Relaxed structures: amorphous Si53Li35Ti12 oxide

A learned potential made each cell by melting and quenching, and DFT then relaxed it at 0 K.

A cell of the glass, with its volume free (Li14O59Si21Ti5), relaxed in r2SCAN+rVV10:
99
Lattice="10.6789 0 0 0 10.6789 0 0 0 10.6789" pbc="T T T"
O 8.883 9.046 0.172
Li 6.466 5.623 0.263
O 0.801 9.012 0.39
Ti 7.081 8.674 0.484
O 2.988 7.553 0.596
Si 2.407 9.148 0.731
O 7.913 1.543 0.82
Si 10.117 8.096 0.798
Li 10.518 0.243 1.052
O 1.327 1.307 1.08
O 9.811 4.405 1.073
O 6.828 7.16 1.251
Si 4.535 3.97 1.409
O 1.393 5.672 1.4
O 3.523 2.748 1.582
O 6.803 10.019 1.746
Si 2.743 6.436 1.783
O 3.975 5.402 1.917
Si 7.793 0.592 2.145
O 6.034 3.856 2.055
Si 0.34 4.646 2.07
Si 2.092 2.121 2.182
O 2.658 9.501 2.292
O 10.078 7.949 2.379
O 9.257 0.21 2.626
O 1.19 3.393 2.629
Li 6.296 7.301 3.132
Li 5.4 10.225 3.052
O 2.522 7.137 3.244
O 4.888 8.462 3.321
O 2.554 1.259 3.444
O 6.905 1.098 3.474
Si 6.684 3.971 3.539
O 10.427 5.228 3.497
Si 3.323 8.581 3.484
Li 9.09 9.101 3.47
O 8.274 3.566 3.608
Li 0.395 7.261 3.864
O 6.626 5.511 4.042
Li 9.818 1.018 4.243
Si 9.512 4.265 4.44
O 5.771 3.107 4.555
Si 6.05 1.522 4.825
O 4.734 0.615 4.92
O 7.603 7.634 4.891
O 2.934 9.222 4.916
O 0.663 0.155 5.082
Ti 2.505 0.481 5.06
O 10.364 3.041 5.089
Si 7.466 6.105 5.338
O 9.014 9.824 5.33
O 8.88 5.294 5.511
O 0.437 8.195 5.664
O 2.246 2.271 5.838
Si 10.536 9.664 5.897
Li 4.569 9.722 6.111
O 6.859 1.469 6.239
Si 0.849 2.921 6.278
Ti 7.808 8.778 6.479
Li 2.188 8.114 6.571
O 1.216 4.434 6.723
O 6.689 5.767 6.686
O 2.862 0.073 6.9
Li 3.816 1.966 6.941
O 5.923 8.506 6.88
Li 10.523 7.145 7.131
O 0.081 2.076 7.436
O 8.779 7.808 7.484
O 10.534 10.073 7.507
Si 6.704 0.752 7.723
O 7.754 10.223 7.711
O 5.158 0.327 7.891
O 1.64 6.777 7.875
O 5.349 4.088 8.067
Si 1.489 5.214 8.13
Si 6.288 5.44 8.203
O 3.752 8.718 8.316
Si 0.156 0.757 8.376
Si 5.308 8.226 8.351
Ti 3.412 10.644 8.612
O 5.194 6.606 8.652
Li 9.039 9.314 8.835
O 2.855 4.705 8.903
O 1.578 0.551 9.046
O 7.099 1.649 8.999
O 3.651 2.186 8.956
O 0.185 4.857 9.011
Si 4.141 3.701 9.094
Li 3.051 7.072 9.173
O 7.475 5.48 9.303
O 9.644 0.824 9.533
O 6.152 8.836 9.595
O 8.859 3.319 9.715
Si 8.389 1.842 9.961
Ti 9.395 5.049 10.026
Li 2.383 1.572 10.339
O 4.848 4.144 10.514
O 3.284 10.117 10.48
O 9.902 6.782 10.557

A cell of the glass, with its volume free (Li14O59Si21Ti5), relaxed in r2SCAN+rVV10:
99
Lattice="10.5892 0 0 0 10.5892 0 0 0 10.5892" pbc="T T T"
Si 6.372 2.092 0.049
O 2.142 5.236 0.014
Ti 3.414 9.126 0.085
Li 9.105 2.063 0.235
Si 8.843 6.836 0.167
O 4.287 7.087 0.183
O 1.967 7.903 0.32
Ti 7.971 9.702 0.323
O 6.728 0.554 0.428
O 6.652 8.454 0.388
O 0.167 3.517 0.561
Si 2.824 6.552 0.658
Li 7.341 4.765 1.146
O 5.363 2.416 1.302
O 3.89 9.763 1.63
O 8.583 6.758 1.764
Li 5.372 0.422 1.959
O 8.716 9.801 1.976
Si 10.35 3.463 2.142
O 5.667 4.968 2.174
O 9.496 2.081 2.281
O 2.957 6.348 2.264
Li 4.991 6.765 2.298
Si 5.052 3.522 2.463
O 9.185 4.514 2.503
Li 2.24 10.409 2.518
O 3.491 3.214 2.719
O 0.489 5.936 2.912
Si 9.404 6.108 3.045
O 0.971 3.212 3.134
O 0.749 9.203 3.079
Ti 9.505 9.498 3.533
O 7.555 1.169 3.577
Si 1.967 6.128 3.555
Li 4.376 9.439 3.682
Si 9.04 1.725 3.823
O 5.85 3.136 3.87
Si 2.399 3.326 3.931
O 9.596 7.594 3.899
O 5.005 7.691 3.929
O 5.113 0.584 4.029
Li 6.458 5.019 4.123
O 10.038 0.575 4.337
O 8.238 5.881 4.33
Si 6.233 1.626 4.406
O 2.526 4.875 4.384
Si 1.559 8.89 4.474
O 2.651 10.038 4.489
O 2.117 7.384 4.551
O 8.133 9.139 4.83
O 8.974 2.851 5.031
Si 8.287 7.475 5.033
O 2.464 2.229 5.055
Li 3.662 0.841 5.157
Li 1.16 0.917 5.272
Si 5.214 7.372 5.456
Li 9.254 4.79 5.736
O 0.496 9.043 5.715
O 6.81 7.315 5.813
O 6.72 1.884 5.943
O 4.837 5.815 5.86
O 0.43 5.291 5.986
O 4.574 8.553 6.446
Si 8.071 2.652 6.457
O 9.132 7.314 6.471
Li 7.515 9.17 6.818
Si 10.302 8.343 6.956
O 7.924 4.108 7.083
O 4.8 0.584 7.221
O 4.649 3.446 7.186
Si 4.518 5.095 7.313
O 8.784 1.549 7.412
Ti 1.179 5.657 7.438
Li 7.373 6.313 7.406
O 2.996 5.498 7.647
O 9.48 9.594 7.624
Si 4.172 9.658 7.553
O 2.569 10.032 7.55
O 0.664 7.49 7.945
Si 4.525 2.047 8.004
Si 9.597 0.488 8.309
O 0.559 0.955 8.263
O 6.882 8.166 8.308
O 5.585 5.693 8.394
O 2.995 1.882 8.546
Si 2.063 0.559 8.659
O 0.495 4.422 8.662
Li 7.237 4.341 8.978
O 4.51 9.124 9.062
O 5.562 2.138 9.229
Ti 6.054 7.363 9.546
O 9.042 0.414 9.809
Li 0.445 8.017 9.833
O 7.588 6.101 10.023
O 2.219 10.462 10.113
Si 0.627 4.775 10.209
O 9.198 8.329 10.255
O 10.254 6.047 10.498
O 7.559 3.161 10.562

A cell of the glass, with its volume free (Li14O61Si22Ti5), relaxed in r2SCAN+rVV10:
102
Lattice="10.6258 0 0 0 10.6258 0 0 0 10.6258" pbc="T T T"
Li 2.47 9.089 0.03
O 8.718 8.69 0.095
Si 0.86 1.045 0.258
O 2.267 7.161 0.317
Si 4.658 4.22 0.435
O 5.456 0.662 0.469
O 2.255 1.951 0.529
Si 5.088 9.748 0.64
Li 7.578 4.145 0.968
O 5.747 5.115 1.171
O 6.331 8.877 1.157
Si 0.033 4.701 1.275
Si 7.906 9.308 1.375
O 8.024 0.292 1.457
O 4.018 3.41 1.715
O 9.296 3.995 1.662
Si 1.38 7.245 1.72
O 0.828 8.77 1.652
O 3.809 9.502 1.652
O 0.392 0.675 1.785
O 0.138 6.246 1.81
Si 2.482 2.869 1.902
O 1.319 3.948 1.984
Li 6.337 1.294 2.092
Li 9.19 1.709 2.288
O 6.776 3.103 2.478
O 8.344 8.536 2.73
Si 0.709 9.98 2.723
O 2.369 7.115 2.946
Ti 5.654 4.325 3.104
O 2.576 2.104 3.299
Si 3.681 9.752 3.252
Li 8.422 3.931 3.367
O 2.119 10.052 3.531
O 4.55 0.473 3.595
O 4.384 5.727 3.802
O 10.211 9.882 3.832
O 6.996 5.241 4.089
O 4.219 8.492 4.127
O 9.089 2.194 4.176
Si 3.431 6.968 4.177
Si 3.866 1.815 4.284
O 4.817 3.109 4.359
Ti 8.826 8.649 4.467
O 9.817 7.19 4.874
O 7.15 7.865 5.018
Li 7.729 1.15 5.102
O 9.947 4.509 5.112
Li 10.54 0.32 5.308
Si 6.889 6.279 5.347
Si 9.794 2.907 5.421
Li 5.709 9.125 5.544
Li 4.133 4.711 5.617
O 2.704 6.868 5.581
O 3.182 1.47 5.708
O 0.646 2.239 5.693
O 6.088 0.455 5.788
Si 9.648 5.919 5.89
O 8.689 10.103 5.868
O 5.566 6.121 6.275
O 8.104 5.867 6.374
Li 1.975 8.357 6.421
Si 2.106 2.461 6.465
O 0.792 9.851 6.515
O 2.615 3.947 6.552
O 8.86 2.545 6.731
Li 1.904 5.652 6.704
O 10.605 6.113 7.146
Si 6.032 0.888 7.293
O 5.256 8.555 7.39
O 6.003 2.505 7.54
Si 8.734 10.199 7.488
O 1.875 1.714 7.93
O 2.723 9.308 7.995
Ti 1.253 10.567 7.995
O 7.362 0.268 8.121
O 9.893 0.581 8.103
Ti 5.714 6.719 8.079
O 9.051 8.749 8.114
O 4.735 0.398 8.186
O 10.414 3.942 8.26
Si 4.292 9.437 8.314
Ti 9.417 2.473 8.539
O 6.289 4.988 8.564
O 1.686 6.013 8.656
Si 6.372 3.435 8.799
Si 0.073 5.532 8.793
O 4.135 6.746 8.99
O 7.033 7.441 9.102
O 7.802 2.888 9.435
O 9.531 6.511 9.415
Si 8.577 7.813 9.362
Li 1.397 3.275 9.458
Si 2.84 6.197 9.753
Li 4.243 1.457 9.882
O 4.379 9.175 9.924
O 5.253 3.125 9.991
O 1.279 10.405 9.995
O 10.449 2.03 10.153
O 0.459 4.798 10.338
Li 7.282 0.98 10.4
O 3.299 4.768 10.365

A cell of the glass, with its volume free (Li14O59Si21Ti5), relaxed in r2SCAN+rVV10:
99
Lattice="10.5433 0 0 0 10.5433 0 0 0 10.5433" pbc="T T T"
Li 0.873 4.714 0.164
O 9.012 4.285 0.308
O 8.867 9.378 0.415
Si 3.891 5.918 0.64
O 2.696 4.919 0.746
Ti 5.199 0.929 0.874
O 3.292 1.095 0.916
Si 8.602 0.32 1.066
O 7.059 0.801 1.149
Li 6.748 7.246 1.1
O 3.689 7.455 1.141
Si 5.971 3.945 1.266
O 0.853 1.378 1.363
O 5.03 2.667 1.466
O 5.208 5.405 1.562
O 0.211 5.425 1.831
O 2.139 9.48 1.797
Si 2.149 0.594 1.891
O 4.817 9.839 1.947
Si 3.595 8.768 2.022
Li 10.008 8.86 2.008
Ti 8.972 4.565 2.138
O 7.156 3.825 2.318
O 9.334 0.287 2.569
O 8.252 6.228 2.657
Li 10.536 1.833 2.96
O 6.439 7.902 3.046
O 9.543 3.289 3.119
Si 0.993 5.493 3.195
Li 7.881 2.287 3.415
Li 5.494 6.124 3.425
O 1.814 6.902 3.354
O 2.069 0.901 3.483
Si 7.89 7.425 3.631
O 3.816 8.392 3.629
O 9.105 8.543 3.626
O 1.978 4.257 3.681
O 7.285 10.34 3.836
Ti 5.701 9.628 3.911
Si 8.919 10.223 4.322
O 4.764 0.623 4.409
O 10.425 5.654 4.399
Si 2.987 7.236 4.423
O 3.873 5.878 4.629
O 0.183 10.071 4.803
Si 1.402 0.614 4.947
O 8.826 1.316 4.93
Ti 2.893 4.31 5.226
O 7.656 7.022 5.205
O 0.722 2.037 5.349
Li 10.249 8.128 5.278
O 3.772 2.783 5.588
O 5.849 8.863 5.566
Si 4.118 1.164 5.767
O 2.367 7.837 5.783
Si 10.42 5.062 5.9
O 8.486 9.385 5.895
O 2.652 0.398 5.983
Si 9.748 2.147 6.007
O 9.457 3.779 6.049
Si 7.247 8.296 6.198
O 1.416 4.61 6.318
O 10.066 6.429 6.731
O 5.098 0.923 7.034
O 3.556 6.155 7.265
Si 2.847 7.64 7.364
O 9.686 1.535 7.46
Li 9.019 10.318 7.498
O 7.006 7.833 7.72
O 5.609 4.673 7.755
O 3.704 8.769 8.039
Li 1.572 3.407 8.112
Si 10.459 7.105 8.174
O 1.469 7.49 8.206
Si 6.121 0.906 8.309
O 6.908 2.358 8.281
Si 4.149 5.107 8.363
O 8.154 4.596 8.485
O 9.599 8.42 8.461
O 7.297 10.357 8.451
O 3.269 3.838 8.642
Si 6.692 3.918 8.658
Li 5.158 7.901 8.814
Li 2.818 10.287 8.802
Li 8.869 2.357 8.89
O 10.301 5.904 9.274
Ti 7.632 8.578 9.408
O 1.115 0.23 9.553
O 5.13 0.865 9.606
O 4.451 6.105 9.649
Si 8.797 5.431 9.748
Li 10.472 9.42 9.74
O 0.875 2.947 9.778
O 6.304 4.011 10.224
O 7.969 6.73 10.172
Si 0.472 1.496 10.287
O 6.182 8.572 10.288
Li 2.862 3.173 10.424
O 9.354 1.337 10.521

A cell of the glass, with its volume free (Li14O59Si22Ti4), relaxed in r2SCAN+rVV10:
99
Lattice="10.8417 0 0 0 10.8417 0 0 0 10.8417" pbc="T T T"
O 2.374 1.427 0.037
O 8.088 6.405 0.166
O 9.734 8.536 0.324
Si 8.181 8.01 0.541
Li 2.118 3.09 0.721
O 2.546 5.068 0.87
Si 10.351 9.944 0.946
O 8.379 2.283 1.132
Li 6.728 5.327 1.269
O 5.069 6.051 1.269
Ti 10.026 3.103 1.37
Li 4.663 7.979 1.366
Li 2.248 0.3 1.511
O 6.279 0.605 1.477
O 0.915 9.84 1.625
O 3.646 9.876 1.622
Li 2.166 8.488 1.805
Si 7.111 1.887 2.045
Si 3.688 5.688 1.981
O 7.915 7.868 2.148
O 9.235 10.411 2.066
O 6.073 3.166 2.2
O 9.516 4.519 2.289
O 3.895 1.643 2.527
Ti 4.822 10.723 2.524
O 3.091 7.007 2.662
O 0.317 2.754 2.771
O 5.553 8.899 2.823
O 3.788 4.342 2.93
Si 4.653 2.993 3.049
Si 6.97 8.4 3.319
O 7.569 1.53 3.559
Si 9.333 9.978 3.616
O 10.22 8.649 3.814
Ti 10.38 4.156 3.981
Li 3.961 7.764 4.132
O 7.789 9.61 4.099
Li 1.588 2.094 4.261
O 10.4 5.955 4.414
O 6.725 7.248 4.427
O 5.014 0.035 4.483
O 9.778 0.452 4.482
O 4.936 2.71 4.624
Si 8.625 1.589 4.767
O 9.179 3.103 4.878
Si 10.32 7.483 4.95
Si 4.353 1.309 5.273
O 0.941 3.669 5.267
O 2.777 1.229 5.389
Li 6.603 10.338 5.532
O 8.966 7.647 5.846
O 0.745 7.908 5.826
Si 7.381 7.251 5.922
O 3.444 7.818 5.906
O 7.867 1.035 6.111
O 7.281 5.689 6.333
O 1.886 5.753 6.641
Si 2.081 7.371 6.567
O 5.142 1.305 6.745
Si 1.398 4.238 6.704
O 6.709 8.358 6.881
Li 4.777 8.406 7.007
Li 2.069 1.324 7.058
O 4.96 4.839 7.241
O 2.706 3.385 7.255
Si 6.555 4.875 7.5
O 7.193 3.385 7.589
Li 8.706 8.668 7.6
Ti 7.628 1.685 7.812
O 0.307 3.977 7.9
O 1.904 7.906 8.116
Si 3.867 4.09 8.162
Si 4.854 1.382 8.337
O 9.919 9.824 8.286
O 3.462 0.615 8.537
O 0.941 0.906 8.617
O 9.195 1.544 8.624
O 9.028 7.16 8.638
O 4.413 8.62 8.829
O 6.299 0.856 8.922
O 4.632 2.882 8.927
O 6.82 5.642 8.909
Si 10.266 0.336 8.995
Li 6.206 8.203 9.04
Li 10.572 8.155 9.062
O 3.239 5.125 9.204
Si 2.912 8.477 9.279
Si 10.763 4.388 9.423
Si 8.335 6.007 9.439
O 9.17 4.613 9.484
Si 2.216 0.523 9.617
O 0.763 5.745 9.815
O 2.126 9.768 9.877
Si 2.309 5.845 10.31
O 2.715 7.397 10.529
O 10.251 0.253 10.629
O 7.095 8.858 10.592
Li 6.678 10.649 10.612
O 0.238 3.37 10.665

A cell of the glass, with its volume free (Li14O59Si21Ti5), relaxed in r2SCAN+rVV10:
99
Lattice="10.6764 0 0 0 10.6764 0 0 0 10.6764" pbc="T T T"
O 5.502 7.249 0.03
O 7.912 4.45 0.356
Li 7.15 6.457 0.415
Si 7.555 2.879 0.748
O 3.954 5.109 0.667
Ti 4.647 8.848 0.71
Li 4.659 1.706 0.759
Si 2.675 4.044 0.808
Si 1.614 8.424 0.834
O 10.392 0.982 0.92
O 5.99 2.974 0.961
O 0.57 7.235 1.067
O 3.135 8.022 1.218
Si 0.202 5.672 1.264
O 4.552 10.601 1.43
O 1.335 9.764 1.649
O 1.531 4.839 1.658
O 3.194 2.812 1.803
Li 5.429 4.56 1.984
O 8.448 2.816 2.126
Si 0.397 0.272 2.192
O 6.676 6.093 2.245
Li 8.081 4.838 2.397
O 5.701 8.687 2.396
O 9.783 5.6 2.453
O 6.899 0.872 2.973
O 1.346 1.309 3.033
Si 6.637 7.473 3.04
O 8.093 8.222 2.961
Ti 5.406 10.567 3.042
O 9.877 10.287 3.053
Si 2.784 2.111 3.257
Si 7.829 2.139 3.466
O 4.06 1.152 3.697
O 10.618 7.852 3.703
Si 9.388 8.886 3.68
O 6.848 3.396 3.96
Ti 10.216 6.119 4.273
O 2.619 3.186 4.415
O 8.89 1.75 4.549
O 6.019 7.228 4.52
O 0.344 4.504 4.554
O 3.58 5.951 4.565
Li 10.582 2.601 4.761
O 5.51 10.079 4.893
Ti 2.193 4.857 5.228
O 8.848 9.228 5.203
O 8.762 6.627 5.332
Si 4.939 6.341 5.38
Li 8.209 0.33 5.562
Si 6.489 3.563 5.552
O 0.978 6.571 5.659
Ti 4.641 0.701 5.773
O 5.586 4.864 5.768
O 2.848 0.266 5.911
O 5.682 2.233 5.993
O 7.888 3.825 6.336
Si 8.578 7.999 6.274
Li 5.557 8.754 6.585
O 4.771 7.029 6.803
O 10.211 2.569 6.885
O 2.539 4.569 6.887
O 0.493 0.079 6.968
Si 0.198 6.565 7.064
Si 9.213 3.818 7.23
O 10.117 5.149 7.197
O 7.33 8.291 7.209
Si 2.045 10.385 7.189
O 8.539 0.526 7.341
O 9.887 7.848 7.281
O 5.013 10.621 7.449
Li 4.257 5.263 7.529
O 2.33 8.79 7.46
Si 10.001 1.054 7.554
Li 6.54 6.712 8.169
O 1.148 6.609 8.364
Li 7.634 9.996 8.382
O 2.636 0.485 8.521
Li 1.687 4.611 8.614
Si 2.205 7.798 8.739
O 8.759 3.82 8.777
Si 4.271 0.295 8.88
O 10.389 1.289 9.136
O 5.356 5.142 9.085
O 3.361 6.834 9.31
Li 9.261 8.15 9.315
O 8.287 6.48 9.477
O 4.755 1.6 9.592
Li 1.592 1.811 9.598
Li 5.401 3.306 9.648
O 4.415 9.571 9.72
Si 8.86 5.04 9.843
O 1.553 8.719 9.909
O 8.901 9.89 9.975
O 2.213 3.523 10.066
Si 4.553 6.06 10.114
Si 9.39 0.683 10.322
O 8.109 1.701 10.476
O 10.352 5.107 10.507
